Relaxed point defects in TiSn2O6 (Pbcn)

Each is one defect in a periodic cell, named by the atoms that it adds and removes. Nearby atoms may have rearranged, and its site needn't be the most stable one. Unless it was free, the lattice is the bulk crystal's, which may come from another functional.

One O vacancy (O95Sn32Ti16, charge +2), loosely relaxed in r2SCAN:
143
Lattice="0 -11.3313 0 0 -5.6657 10.2439 -14.0097 0 0" pbc="T T T"
O -10.581 -9.078 0.323
O -10.418 -6.246 0.346
O -10.612 -3.434 0.336
O -10.511 -0.677 0.272
O -1.026 -6.288 0.37
O -5.985 -3.436 0.37
O -1.014 -0.606 0.369
O -1.232 -9.189 0.512
O -6.129 -9.14 0.505
O -5.755 -6.283 0.456
O -1.222 -3.517 0.525
O -5.79 -0.682 0.514
Sn -9.484 -10.536 1.126
Sn -11.703 -7.532 1.244
Ti -6.909 -7.44 1.186
Sn -9.317 -4.702 1.241
Sn -11.776 -1.941 1.239
Ti -14.006 -10.434 1.276
Sn -4.72 -10.355 1.342
Sn -2.299 -7.537 1.326
Ti -0.014 -4.798 1.275
Sn -4.658 -4.643 1.317
Ti -7 -1.944 1.262
Sn -2.288 -1.843 1.335
O -8.229 -11.941 2.035
O -12.76 -9.189 2.049
O -8.23 -6.41 2.064
O -12.801 -3.551 2.077
O -12.985 -11.947 2.179
O -3.596 -11.888 2.223
O -3.451 -9.048 2.229
O -12.99 -6.293 2.191
O -3.619 -6.245 2.191
O -8.037 -3.437 2.189
O -3.418 -3.369 2.237
O -10.391 -10.732 2.9
O -1.014 -10.714 2.924
O -10.501 -7.971 2.876
O -6.117 -7.939 2.908
O -10.42 -5.11 2.916
O -1.033 -5.069 2.927
O -10.586 -2.258 2.888
O -6.004 -2.207 2.93
O -5.8 -4.985 3.029
O -5.805 -10.624 3.089
O -1.229 -7.814 3.065
O -1.22 -2.141 3.074
Sn -9.292 -12.302 3.791
Ti -14.005 -12.222 3.838
Sn -11.712 -9.453 3.802
Sn -9.297 -6.628 3.83
Ti -0.004 -6.559 3.836
Sn -11.708 -3.802 3.807
Ti -7.006 -3.73 3.843
Sn -4.697 -12.317 3.889
Sn -2.296 -9.465 3.875
Sn -4.727 -6.632 3.859
Sn -2.292 -3.808 3.888
Ti -6.845 -9.4 4.086
O -12.777 -13.47 4.606
O -8.211 -10.607 4.596
O -12.765 -7.802 4.596
O -8.227 -4.971 4.63
O -12.986 -10.711 4.744
O -12.991 -5.057 4.747
O -3.419 -13.608 4.786
O -8.008 -13.534 4.755
O -3.58 -10.768 4.765
O -7.988 -7.908 4.754
O -3.448 -7.931 4.762
O -3.601 -5.101 4.76
O -10.413 -11.881 5.447
O -1.009 -11.948 5.492
O -10.576 -9.053 5.453
O -1.018 -6.287 5.488
O -10.415 -6.231 5.487
O -10.579 -3.377 5.458
O -5.997 -3.45 5.504
O -5.764 -12.011 5.645
O -1.239 -9.185 5.625
O -5.903 -9.112 5.581
O -5.791 -6.361 5.615
O -1.22 -3.535 5.622
Sn -11.711 -13.173 6.345
Ti -6.996 -13.257 6.411
Sn -2.262 -13.229 6.435
Sn -9.308 -10.352 6.357
Ti -0.007 -10.434 6.395
Sn -11.722 -7.533 6.351
Sn -2.31 -7.524 6.431
Ti -14.004 -4.786 6.4
Sn -9.323 -4.666 6.368
Sn -4.698 -4.695 6.442
Sn -4.616 -10.404 6.477
Ti -7.009 -7.543 6.467
O -12.788 -14.843 7.149
O -8.222 -12.012 7.177
O -12.787 -9.189 7.16
O -8.222 -6.322 7.181
O -8.027 -14.769 7.34
O -3.426 -14.728 7.346
O -12.991 -11.942 7.311
O -3.525 -11.918 7.337
O -8.007 -9.105 7.304
O -12.986 -6.277 7.31
O -3.596 -6.23 7.34
O -3.414 -9.053 7.355
O -10.582 -13.605 8.009
O -10.424 -10.774 8.02
O -10.586 -7.97 7.997
O -10.429 -5.107 8.031
O -5.999 -13.545 8.106
O -1.009 -10.712 8.057
O -5.996 -7.863 8.074
O -1.018 -5.052 8.05
O -1.223 -13.486 8.198
O -5.75 -10.649 8.187
O -1.23 -7.795 8.179
O -5.79 -4.964 8.205
Sn -11.736 -15.124 8.888
Sn -9.311 -12.306 8.915
Sn -11.726 -9.49 8.905
Sn -9.322 -6.689 8.879
Ti -7.022 -15.07 8.962
Sn -2.296 -15.14 9.009
Sn -4.646 -12.302 8.977
Ti -14.008 -12.23 8.959
Ti -6.994 -9.419 8.959
Sn -2.27 -9.445 9.013
Sn -4.693 -6.628 9.024
Ti -0.002 -6.56 8.958
O -8.27 -16.332 9.744
O -12.771 -13.476 9.736
O -8.214 -10.658 9.749
O -12.813 -7.843 9.717
O -12.992 -16.377 9.864
O -3.605 -16.411 9.911
O -8.041 -13.551 9.923
O -3.447 -13.618 9.918
O -3.563 -10.754 9.892
O -12.999 -10.73 9.876
O -8.032 -7.896 9.867
O -3.42 -7.929 9.919

One O vacancy (O95Sn32Ti16), loosely relaxed in r2SCAN:
143
Lattice="0 -11.3313 0 0 -5.6657 10.2439 -14.0097 0 0" pbc="T T T"
O -10.621 -9.038 0.336
O -10.441 -6.218 0.338
O -6.053 -9.127 0.423
O -1.026 -6.274 0.37
O -5.981 -3.468 0.354
O -10.573 -3.377 0.354
O -1.029 -0.611 0.368
O -10.365 -0.48 0.423
O -1.238 -9.188 0.509
O -5.782 -6.338 0.477
O -1.223 -3.512 0.509
O -5.781 -0.688 0.501
Sn -11.714 -7.536 1.237
Ti -6.967 -7.541 1.19
Sn -9.315 -4.708 1.237
Sn -11.656 -1.797 1.244
Ti -14.006 -10.431 1.283
Sn -4.72 -10.369 1.323
Sn -2.3 -7.532 1.315
Ti -13.996 -4.753 1.282
Sn -4.696 -4.676 1.325
Ti -7.024 -1.933 1.281
Sn -2.296 -1.86 1.327
Sn -9.11 -10.086 1.384
O -8.255 -6.431 2.045
O -12.778 -3.507 2.04
O -8.19 -12.1 2.091
O -12.804 -9.181 2.067
O -13.007 -11.944 2.189
O -3.594 -11.902 2.216
O -3.447 -9.061 2.216
O -12.99 -6.28 2.187
O -3.618 -6.258 2.197
O -8.009 -3.496 2.183
O -3.412 -3.403 2.219
O -10.462 -10.799 2.923
O -1.03 -10.722 2.93
O -10.564 -7.955 2.903
O -6.096 -7.951 2.902
O -10.428 -5.112 2.908
O -1.017 -5.058 2.928
O -10.58 -2.285 2.912
O -5.96 -2.266 2.928
O -5.803 -5.019 3.044
O -5.811 -10.648 3.063
O -1.235 -7.811 3.063
O -1.228 -2.148 3.072
Sn -9.316 -12.295 3.79
Ti -0.005 -12.226 3.84
Sn -11.707 -9.486 3.802
Ti -14.007 -6.571 3.84
Sn -9.307 -6.636 3.812
Sn -11.718 -3.802 3.786
Ti -7.01 -3.728 3.838
Sn -4.708 -12.326 3.88
Sn -2.306 -9.468 3.873
Sn -4.743 -6.657 3.86
Sn -2.295 -3.817 3.885
Ti -6.91 -9.415 3.994
O -12.79 -13.476 4.61
O -8.235 -10.629 4.605
O -12.778 -7.813 4.613
O -8.234 -4.989 4.624
O -8.017 -13.548 4.742
O -8.016 -7.91 4.743
O -12.994 -5.056 4.745
O -3.419 -13.613 4.777
O -3.59 -10.772 4.757
O -13.006 -10.716 4.757
O -3.446 -7.94 4.763
O -3.598 -5.117 4.753
O -10.42 -11.908 5.48
O -1.022 -11.949 5.494
O -10.59 -9.067 5.477
O -5.944 -9.132 5.516
O -1.021 -6.29 5.486
O -10.428 -6.242 5.475
O -5.986 -3.458 5.489
O -10.602 -3.405 5.462
O -5.776 -12.016 5.621
O -1.237 -9.19 5.622
O -5.797 -6.378 5.614
O -1.22 -3.536 5.623
Ti -7.004 -13.272 6.403
Sn -11.721 -13.201 6.357
Sn -2.28 -13.223 6.435
Sn -9.312 -10.368 6.364
Ti -0.001 -10.436 6.406
Sn -11.71 -7.54 6.37
Sn -2.304 -7.537 6.433
Ti -14 -4.785 6.407
Sn -9.326 -4.693 6.363
Sn -4.699 -4.709 6.428
Sn -4.658 -10.398 6.455
Ti -7.052 -7.561 6.451
O -12.791 -14.859 7.18
O -8.229 -12.018 7.174
O -12.787 -9.186 7.189
O -8.253 -6.356 7.194
O -8.025 -14.779 7.293
O -3.416 -14.744 7.331
O -13.003 -11.949 7.306
O -3.55 -11.915 7.33
O -8.006 -9.124 7.29
O -3.42 -9.068 7.342
O -12.998 -6.287 7.308
O -3.585 -6.245 7.33
O -10.593 -13.593 8.017
O -5.976 -13.543 8.039
O -10.431 -10.748 8.035
O -10.581 -7.913 8.045
O -5.994 -7.879 8.049
O -10.444 -5.094 8.026
O -1.022 -10.71 8.054
O -1.019 -5.056 8.053
O -1.229 -13.48 8.194
O -5.763 -10.649 8.179
O -1.226 -7.808 8.186
O -5.767 -4.981 8.171
Sn -11.712 -15.127 8.935
Ti -7.025 -15.096 8.94
Sn -9.322 -12.294 8.913
Sn -11.708 -9.445 8.941
Sn -2.3 -15.139 9.005
Sn -4.685 -12.304 8.978
Ti -0.007 -12.222 8.967
Sn -2.293 -9.46 9.013
Ti -7.002 -9.399 8.969
Sn -9.333 -6.595 8.992
Sn -4.706 -6.634 9.005
Ti -0.004 -6.563 8.972
O -8.195 -16.308 9.665
O -12.809 -13.463 9.734
O -8.224 -10.655 9.739
O -8.023 -13.542 9.849
O -12.766 -7.781 9.754
O -13.008 -16.377 9.873
O -3.595 -16.425 9.898
O -3.44 -13.608 9.899
O -3.581 -10.77 9.897
O -12.999 -10.701 9.87
O -8.015 -7.891 9.86
O -3.425 -7.932 9.903

One O vacancy (O95Sn32Ti16, charge +1, atomic moments summing to 0.7 μB), loosely relaxed in r2SCAN:
143
Lattice="0 -11.3313 0 0 -5.6657 10.2439 -14.0097 0 0" pbc="T T T"
O -10.387 -6.172 0.298
O -10.584 -3.385 0.343
O -10.425 -0.564 0.345
O -5.991 -9.113 0.368
O -1.018 -6.279 0.376
O -5.983 -3.448 0.372
O -1.088 -0.675 0.355
O -1.216 -9.209 0.515
O -10.698 -9.105 0.458
O -5.785 -6.362 0.499
O -1.238 -3.53 0.505
O -5.769 -0.684 0.505
Ti -0.179 -10.662 1.175
Sn -9.295 -10.369 1.248
Sn -11.631 -7.399 1.217
Sn -9.273 -4.661 1.23
Sn -11.705 -1.855 1.243
Sn -4.704 -10.359 1.317
Ti -7.012 -7.607 1.282
Sn -2.294 -7.537 1.324
Ti -0.009 -4.762 1.283
Sn -4.722 -4.723 1.318
Ti -6.996 -1.931 1.278
Sn -2.368 -1.934 1.34
O -8.229 -6.34 2.044
O -8.215 -12.02 2.056
O -12.791 -3.511 2.056
O -12.982 -11.896 2.174
O -3.577 -11.9 2.216
O -8.026 -9.103 2.188
O -3.413 -9.073 2.214
O -13.001 -6.303 2.191
O -3.583 -6.245 2.216
O -8.012 -3.431 2.195
O -3.447 -3.434 2.238
O -10.405 -10.78 2.907
O -0.98 -10.683 2.93
O -10.595 -7.898 2.89
O -5.99 -7.882 2.929
O -10.436 -5.1 2.874
O -1.014 -5.044 2.937
O -10.586 -2.267 2.908
O -5.979 -2.217 2.935
O -5.775 -10.637 3.063
O -1.19 -7.828 3.053
O -5.787 -4.986 3.069
O -1.23 -2.135 3.058
Sn -9.294 -12.306 3.802
Sn -11.736 -9.478 3.753
Ti -6.998 -9.391 3.841
Sn -9.29 -6.61 3.8
Sn -11.702 -3.798 3.797
Ti -6.993 -3.724 3.847
Sn -4.705 -12.294 3.885
Ti 0 -12.236 3.876
Sn -2.293 -9.465 3.884
Sn -4.707 -6.637 3.883
Ti -0.003 -6.56 3.86
Sn -2.3 -3.809 3.898
O -12.782 -13.475 4.623
O -8.221 -10.642 4.607
O -12.804 -7.796 4.626
O -8.238 -4.963 4.618
O -8.024 -7.877 4.749
O -3.417 -13.597 4.773
O -8.014 -13.55 4.751
O -3.576 -10.764 4.775
O -12.992 -10.746 4.782
O -3.411 -7.929 4.765
O -3.579 -5.105 4.781
O -12.994 -5.035 4.754
O -10.601 -9.079 5.422
O -10.417 -11.906 5.472
O -1.025 -11.949 5.493
O -5.984 -9.106 5.488
O -1.019 -6.268 5.502
O -10.427 -6.223 5.464
O -10.593 -3.398 5.477
O -5.981 -3.449 5.494
O -5.771 -12.02 5.63
O -1.219 -9.187 5.63
O -5.777 -6.353 5.628
O -1.218 -3.509 5.634
Sn -9.301 -10.349 6.337
Sn -11.681 -7.553 6.339
Ti -6.999 -13.271 6.397
Sn -11.698 -13.193 6.378
Sn -2.309 -13.189 6.448
Ti -14 -10.429 6.406
Sn -4.708 -10.361 6.439
Ti -7.01 -7.597 6.399
Sn -2.304 -7.531 6.436
Sn -9.309 -4.692 6.374
Sn -4.705 -4.704 6.444
Ti 0.001 -4.74 6.391
O -12.784 -14.852 7.205
O -8.211 -12.003 7.153
O -12.778 -9.184 7.184
O -8.235 -6.346 7.18
O -8.026 -14.768 7.312
O -3.421 -14.731 7.331
O -12.989 -11.955 7.328
O -3.577 -11.89 7.343
O -8.02 -9.105 7.3
O -3.419 -9.066 7.33
O -12.973 -6.295 7.291
O -3.573 -6.23 7.341
O -10.414 -10.756 8.007
O -10.583 -7.931 8.021
O -5.984 -7.875 8.05
O -10.44 -5.083 8.048
O -10.595 -13.585 8.071
O -5.992 -13.546 8.059
O -1.008 -10.725 8.069
O -1 -5.058 8.061
O -1.218 -13.479 8.189
O -5.775 -10.636 8.187
O -1.214 -7.825 8.175
O -5.781 -4.973 8.188
Sn -9.262 -12.275 8.887
Sn -11.696 -9.474 8.923
Ti -13.964 -6.598 8.858
Sn -9.305 -6.629 8.924
Sn -11.723 -15.122 8.961
Ti -7.003 -15.056 8.963
Sn -2.299 -15.127 8.993
Sn -4.704 -12.302 9.004
Ti -0.009 -12.223 8.969
Sn -2.309 -9.481 8.997
Ti -6.99 -9.376 8.953
Sn -4.705 -6.627 9.001
O -8.243 -16.294 9.739
O -8.21 -10.628 9.726
O -12.786 -7.802 9.736
O -12.799 -13.485 9.815
O -13.017 -16.396 9.896
O -3.575 -16.427 9.895
O -8.043 -13.552 9.876
O -3.412 -13.6 9.897
O -3.584 -10.773 9.902
O -12.974 -10.724 9.89
O -8.016 -7.874 9.873
O -3.43 -7.944 9.884

One O vacancy (O95Sn32Ti16, charge -2), relaxed in r2SCAN:
143
Lattice="0 -11.3313 0 0 -5.6657 10.2439 -14.0097 0 0" pbc="T T T"
O -10.597 -9.068 0.347
O -6.073 -9.059 0.311
O -1.008 -6.255 0.349
O -10.441 -6.221 0.342
O -10.58 -3.409 0.329
O -10.419 -0.571 0.34
O -5.984 -3.451 0.379
O -1.002 -0.645 0.369
O -1.262 -9.218 0.544
O -5.796 -6.348 0.503
O -1.217 -3.521 0.497
O -5.765 -0.673 0.527
Sn -9.304 -10.364 1.237
Ti -7.036 -7.642 1.241
Sn -11.716 -7.525 1.237
Sn -9.293 -4.7 1.242
Sn -11.686 -1.881 1.221
Ti -13.997 -10.479 1.311
Sn -2.227 -7.511 1.318
Ti -13.992 -4.771 1.292
Sn -4.713 -4.722 1.319
Ti -6.952 -1.884 1.277
Sn -2.305 -1.888 1.322
Sn -4.535 -10.161 1.398
O -12.775 -9.186 2.049
O -12.769 -3.512 2.043
O -8.227 -12.015 2.057
O -8.236 -6.352 2.056
O -12.94 -11.97 2.17
O -8.04 -9.106 2.184
O -3.599 -6.312 2.208
O -12.952 -6.232 2.174
O -8.017 -3.454 2.192
O -3.412 -3.452 2.212
O -3.549 -11.962 2.262
O -10.432 -10.762 2.901
O -0.948 -10.772 2.904
O -10.589 -7.924 2.906
O -5.945 -7.938 2.906
O -10.423 -5.091 2.91
O -1.007 -5.025 2.929
O -10.562 -2.269 2.897
O -5.975 -2.234 2.935
O -1.097 -7.722 2.986
O -5.787 -4.992 3.058
O -1.208 -2.169 3.066
O -5.853 -10.706 3.191
Sn -2.439 -9.467 3.743
Sn -9.299 -12.29 3.801
Ti -0.003 -12.223 3.818
Sn -11.712 -9.46 3.794
Ti -6.976 -9.424 3.836
Sn -9.295 -6.633 3.796
Sn -11.699 -3.787 3.796
Ti -7.022 -3.715 3.828
Sn -4.709 -12.308 3.901
Sn -4.747 -6.623 3.889
Ti -14.003 -6.55 3.866
Sn -2.296 -3.801 3.893
O -12.767 -13.478 4.606
O -8.262 -10.642 4.622
O -12.772 -7.807 4.618
O -8.233 -4.973 4.612
O -8.023 -13.552 4.736
O -12.988 -10.714 4.743
O -3.424 -13.617 4.791
O -3.596 -10.818 4.844
O -8.023 -7.868 4.765
O -3.469 -7.888 4.79
O -3.597 -5.09 4.766
O -12.978 -5.019 4.756
O -1.008 -11.964 5.498
O -10.433 -11.899 5.466
O -10.591 -9.064 5.467
O -5.998 -9.116 5.522
O -1.017 -6.281 5.496
O -10.425 -6.232 5.465
O -5.992 -3.454 5.492
O -10.583 -3.398 5.473
O -1.265 -9.198 5.571
O -5.81 -6.338 5.631
O -1.227 -3.524 5.64
O -5.794 -12.049 5.661
Ti -0.048 -10.401 6.349
Ti -7.016 -13.287 6.413
Sn -11.719 -13.193 6.351
Sn -9.3 -10.357 6.355
Ti -7.009 -7.612 6.399
Sn -2.314 -7.552 6.425
Sn -11.707 -7.529 6.357
Ti -14.001 -4.77 6.401
Sn -9.302 -4.699 6.36
Sn -4.71 -4.699 6.446
Sn -2.302 -13.194 6.451
Sn -4.723 -10.384 6.465
O -12.791 -14.846 7.177
O -8.24 -12.011 7.17
O -12.797 -9.183 7.161
O -8.234 -6.35 7.182
O -8.051 -14.761 7.293
O -3.424 -14.731 7.344
O -12.997 -11.944 7.305
O -8.034 -9.106 7.325
O -3.426 -9.084 7.341
O -12.988 -6.281 7.298
O -3.595 -6.248 7.319
O -3.587 -11.92 7.373
O -10.611 -13.584 8.028
O -10.441 -10.754 8.012
O -1.027 -10.708 8.035
O -10.586 -7.928 8.024
O -10.433 -5.096 8.025
O -5.995 -13.548 8.057
O -5.986 -7.876 8.066
O -1.001 -5.049 8.05
O -1.233 -13.475 8.204
O -5.784 -10.645 8.211
O -1.229 -7.808 8.174
O -5.789 -4.978 8.174
Sn -11.716 -15.13 8.921
Sn -9.326 -12.278 8.908
Ti -13.992 -12.206 8.93
Sn -11.72 -9.46 8.905
Sn -9.297 -6.632 8.92
Ti -7.008 -15.06 8.978
Sn -2.291 -15.145 9.004
Sn -4.715 -12.317 9.027
Sn -2.301 -9.468 9.006
Ti -7.002 -9.373 8.978
Sn -4.703 -6.611 9.025
Ti 0 -6.558 8.964
O -8.244 -16.314 9.738
O -12.799 -13.474 9.738
O -8.24 -10.632 9.73
O -12.777 -7.816 9.721
O -12.982 -16.398 9.847
O -3.523 -16.479 9.851
O -3.426 -13.62 9.949
O -8.087 -13.53 9.851
O -3.574 -10.784 9.907
O -12.991 -10.709 9.853
O -3.431 -7.953 9.899
O -8.016 -7.875 9.878

One O vacancy (O95Sn32Ti16, charge -1, atomic moments summing to 0.9 μB), relaxed in r2SCAN:
143
Lattice="0 -11.3313 0 0 -5.6657 10.2439 -14.0097 0 0" pbc="T T T"
O -10.595 -9.067 0.346
O -10.43 -6.227 0.344
O -1.002 -6.233 0.329
O -10.581 -3.404 0.334
O -10.422 -0.567 0.342
O -6.026 -9.102 0.359
O -5.981 -3.442 0.378
O -1.015 -0.63 0.365
O -5.794 -6.349 0.503
O -1.215 -3.514 0.493
O -1.277 -9.197 0.553
O -5.753 -0.658 0.55
Sn -9.304 -10.363 1.24
Sn -11.711 -7.527 1.235
Sn -9.295 -4.698 1.242
Sn -11.691 -1.873 1.228
Ti -14.002 -10.466 1.304
Ti -7.02 -7.634 1.26
Sn -2.228 -7.461 1.286
Ti -13.991 -4.756 1.278
Sn -4.716 -4.713 1.317
Ti -6.957 -1.884 1.275
Sn -2.303 -1.883 1.321
Sn -4.52 -10.17 1.434
O -12.783 -9.185 2.05
O -12.772 -3.518 2.048
O -8.227 -12.015 2.06
O -8.227 -6.356 2.059
O -12.965 -11.963 2.174
O -3.559 -11.946 2.25
O -8.036 -9.106 2.193
O -12.989 -6.268 2.172
O -3.604 -6.302 2.202
O -8.018 -3.451 2.194
O -3.414 -3.441 2.211
O -10.431 -10.766 2.902
O -0.983 -10.749 2.915
O -10.591 -7.927 2.905
O -5.939 -7.931 2.911
O -10.429 -5.1 2.905
O -1.022 -5.047 2.915
O -10.573 -2.271 2.902
O -5.982 -2.23 2.937
O -1.21 -7.769 3.014
O -5.806 -10.675 3.131
O -5.784 -4.988 3.059
O -1.213 -2.165 3.064
Sn -9.3 -12.297 3.8
Ti -0.005 -12.227 3.828
Sn -11.709 -9.465 3.793
Sn -2.418 -9.478 3.762
Ti -6.986 -9.418 3.838
Sn -9.298 -6.636 3.798
Ti -0.003 -6.559 3.849
Sn -11.701 -3.798 3.8
Ti -7.021 -3.719 3.83
Sn -4.713 -12.313 3.896
Sn -4.741 -6.618 3.889
Sn -2.296 -3.806 3.888
O -12.774 -13.481 4.607
O -8.245 -10.647 4.619
O -12.785 -7.813 4.61
O -8.234 -4.976 4.613
O -8.025 -13.556 4.746
O -12.992 -10.716 4.739
O -12.996 -5.042 4.738
O -3.423 -13.616 4.785
O -3.592 -10.812 4.823
O -8.013 -7.874 4.754
O -3.466 -7.917 4.763
O -3.589 -5.1 4.772
O -1.01 -11.964 5.497
O -10.428 -11.9 5.465
O -10.589 -9.066 5.464
O -5.995 -9.119 5.515
O -1.025 -6.288 5.488
O -10.427 -6.232 5.463
O -5.989 -3.457 5.495
O -10.586 -3.405 5.472
O -1.269 -9.203 5.554
O -5.798 -6.344 5.634
O -1.228 -3.528 5.635
O -5.791 -12.043 5.651
Sn -11.711 -13.197 6.35
Ti -7.014 -13.294 6.415
Sn -2.303 -13.199 6.448
Sn -9.3 -10.363 6.356
Ti -0.041 -10.399 6.352
Ti -7.005 -7.611 6.406
Sn -2.321 -7.551 6.419
Sn -11.708 -7.53 6.352
Ti -14.007 -4.776 6.403
Sn -9.299 -4.7 6.364
Sn -4.721 -10.384 6.458
Sn -4.707 -4.701 6.45
O -12.791 -14.851 7.172
O -8.234 -12.017 7.175
O -12.797 -9.183 7.159
O -8.233 -6.355 7.18
O -8.036 -14.773 7.309
O -3.424 -14.732 7.349
O -12.993 -11.942 7.293
O -8.028 -9.11 7.321
O -3.425 -9.083 7.332
O -12.993 -6.283 7.298
O -3.591 -6.245 7.333
O -3.585 -11.916 7.363
O -10.603 -13.588 8.028
O -10.433 -10.758 8.017
O -1.021 -10.703 8.029
O -10.587 -7.926 8.021
O -10.432 -5.098 8.026
O -5.989 -13.553 8.064
O -5.984 -7.871 8.068
O -1.009 -5.048 8.05
O -1.233 -13.473 8.204
O -5.781 -10.641 8.207
O -1.227 -7.809 8.165
O -5.782 -4.977 8.186
Sn -11.714 -15.132 8.919
Sn -9.314 -12.289 8.915
Ti -13.981 -12.208 8.915
Sn -11.711 -9.457 8.905
Sn -9.3 -6.631 8.921
Ti -6.993 -15.064 8.995
Sn -2.293 -15.14 9.009
Sn -4.715 -12.306 9.02
Sn -2.301 -9.465 8.999
Ti -7.003 -9.375 8.975
Sn -4.707 -6.605 9.038
Ti -0.004 -6.564 8.962
O -8.238 -16.313 9.743
O -12.796 -13.471 9.733
O -8.234 -10.633 9.734
O -12.779 -7.811 9.727
O -12.996 -16.384 9.854
O -3.55 -16.443 9.892
O -3.435 -13.613 9.949
O -8.052 -13.539 9.866
O -3.57 -10.78 9.908
O -12.984 -10.707 9.854
O -8.012 -7.87 9.877
O -3.425 -7.941 9.895
